Relaxed structures from a DFT study of the aqueous oxidation of the Ge-Si bond of GeH(GeH3)(SiH3)-SiH3 (a cluster model of SiGe) by peracetic acid; 3 further explicit waters, one-step oxidation

They can include metastable forms and fragments. Learned potentials proposed many of the starting structures.

The reactants' complex (2 C, 2 Ge, 20 H, 6 O and 2 Si atoms, singlet), relaxed in B3LYP-D4 in a continuum of water:
32
pbc="F F F"
Si -0.19 3.445 1.388
Ge -0.694 1.165 0.88
Ge -3.099 0.773 1.05
Si 0.485 -0.292 2.361
O 0.998 -1.284 -2.91
O 1.573 -0.037 -2.511
C 2.226 -0.102 -1.33
C 2.853 1.216 -0.998
O 2.292 -1.106 -0.651
O -1.806 -2.668 -0.383
O 0.802 -3.463 -0.493
O -1.543 -0.911 -2.418
H -0.902 4.364 0.461
H -0.614 3.762 2.778
H 1.27 3.704 1.275
H -0.265 0.895 -0.574
H -3.703 1.623 2.188
H -3.808 1.15 -0.267
H -3.4 -0.709 1.357
H 1.943 -0.007 2.356
H -0.022 -0.084 3.743
H 0.27 -1.715 1.996
H 0.01 -1.122 -2.727
H 3.946 1.086 -1.001
H 2.543 1.498 0.018
H 2.57 2 -1.712
H -1.971 -2.203 0.451
H -0.864 -2.972 -0.335
H 1.138 -3.829 0.339
H 1.32 -2.64 -0.633
H -1.652 -0.019 -2.053
H -1.706 -1.52 -1.647

The products' complex (2 C, 2 Ge, 20 H, 6 O and 2 Si atoms, singlet), relaxed in B3LYP-D4 in a continuum of water:
32
pbc="F F F"
Si 3.256 0.845 -2.405
Ge 1.153 -0.187 -1.883
Ge -0.821 1.022 -2.66
Si 1.778 -1.199 1.057
O 1.091 -0.164 -0.029
O -1.53 -1.629 1.767
C -1.956 -1.33 0.65
C -2.087 -2.33 -0.462
O -2.309 -0.108 0.315
O -1.754 1.784 1.987
O -1.1 -0.03 3.961
O 0.641 2.422 0.811
H 3.459 0.858 -3.876
H 3.248 2.241 -1.899
H 4.369 0.101 -1.762
H 1.128 -1.69 -2.241
H -2.037 0.091 -2.784
H -1.135 2.177 -1.693
H -0.492 1.607 -4.048
H 3.256 -1.213 0.89
H 1.279 -2.582 0.861
H 1.449 -0.72 2.418
H 0.828 1.505 0.499
H -2.981 -2.129 -1.068
H -2.108 -3.35 -0.06
H -1.207 -2.223 -1.117
H -2.104 0.595 1.034
H -1.496 1.304 2.809
H 0.459 2.92 0
H -0.145 -0.046 4.123
H -1.234 -0.644 3.2
H -0.899 2.104 1.603

A reactant or product on its own (2 Ge, 10 H, 1 O and 2 Si atoms, singlet), relaxed in B3LYP-D4 in a continuum of water:
15
pbc="F F F"
Si -1.564 -0.213 1.886
O -0.142 -0.842 1.366
Ge 0.95 -0.529 -0.082
Si 1.511 1.805 -0.011
Ge -0.254 -1.281 -2.071
H -1.504 1.273 1.931
H -1.827 -0.732 3.251
H -2.686 -0.604 0.993
H 2.165 -1.428 0.229
H 0.301 2.62 -0.288
H 2.539 2.092 -1.043
H 2.043 2.162 1.329
H -0.694 -2.747 -1.893
H 0.665 -1.171 -3.303
H -1.502 -0.405 -2.295
